Relaxed crystal structures

Na2Li2P2S6 (C2/m), relaxed in r2SCAN:
{"group": "C2/m", "cell": {"a": 6.631, "b": 11.234, "c": 7.083, "beta": 105.48}, "sites": [["Na", "4g", 0, 0.1645, 0], ["Li", "4h", 0, 0.3469, 0.5], ["P", "4i", 0.4485, 0, 0.8345], ["S", "4i", 0.2857, 0, 0.2579], ["S", "8j", 0.2165, 0.3486, 0.2487]]}

LiZnInP2 (P-4m2), relaxed in r2SCAN:
{"group": "P-4m2", "cell": {"a": 4.055, "c": 5.945}, "sites": [["Li", "1b", 0.5, 0.5, 0], ["Zn", "1a", 0, 0, 0], ["In", "1c", 0.5, 0.5, 0.5], ["P", "2g", 0, 0.5, 0.2328]]}

LiZnIn2P3 (I-4m2), relaxed in r2SCAN:
{"group": "I-4m2", "cell": {"a": 4.09, "c": 17.854}, "sites": [["Li", "2b", 0, 0, 0.5], ["Zn", "2a", 0, 0, 0], ["In", "4e", 0, 0, 0.3343], ["P", "4f", 0, 0.5, 0.077], ["P", "2d", 0, 0.5, 0.75]]}

LiMgIn2P3 (I-4m2), relaxed in r2SCAN:
{"group": "I-4m2", "cell": {"a": 4.199, "c": 17.826}, "sites": [["Li", "2b", 0, 0, 0.5], ["Mg", "2a", 0, 0, 0], ["In", "4e", 0, 0, 0.3321], ["P", "4f", 0, 0.5, 0.0814], ["P", "2d", 0, 0.5, 0.75]]}

LiCdIn2P3 (I-4m2), relaxed in r2SCAN:
{"group": "I-4m2", "cell": {"a": 4.202, "c": 18.073}, "sites": [["Li", "2b", 0, 0, 0.5], ["Cd", "2a", 0, 0, 0], ["In", "4e", 0, 0, 0.3309], ["P", "4f", 0, 0.5, 0.0846], ["P", "2d", 0, 0.5, 0.75]]}

LiZnP (P63mc), relaxed in r2SCAN:
{"group": "P6_3mc", "cell": {"a": 3.996, "c": 6.499}, "sites": [["Li", "2a", 0, 0, 0.21], ["Zn", "2b", "1/3", "2/3", -0.0089], ["P", "2b", "1/3", "2/3", 0.3736]]}

LiZnInP2 (P-4m2), relaxed in r2SCAN:
{"group": "P-4m2", "cell": {"a": 4.082, "c": 11.765}, "sites": [["Li", "2g", 0, 0.5, 0.3863], ["Zn", "2g", 0, 0.5, 0.6258], ["In", "2g", 0, 0.5, 0.1281], ["P", "1a", 0, 0, 0], ["P", "2f", 0.5, 0.5, 0.2622], ["P", "1d", 0, 0, 0.5]]}

LiZnIn3P4 (P-4m2), relaxed in r2SCAN:
{"group": "P-4m2", "cell": {"a": 4.109, "c": 11.898}, "sites": [["Li", "1b", 0.5, 0.5, 0], ["Zn", "1a", 0, 0, 0], ["In", "2f", 0.5, 0.5, 0.2479], ["In", "1d", 0, 0, 0.5], ["P", "2g", 0, 0.5, 0.1151], ["P", "2g", 0, 0.5, 0.6262]]}
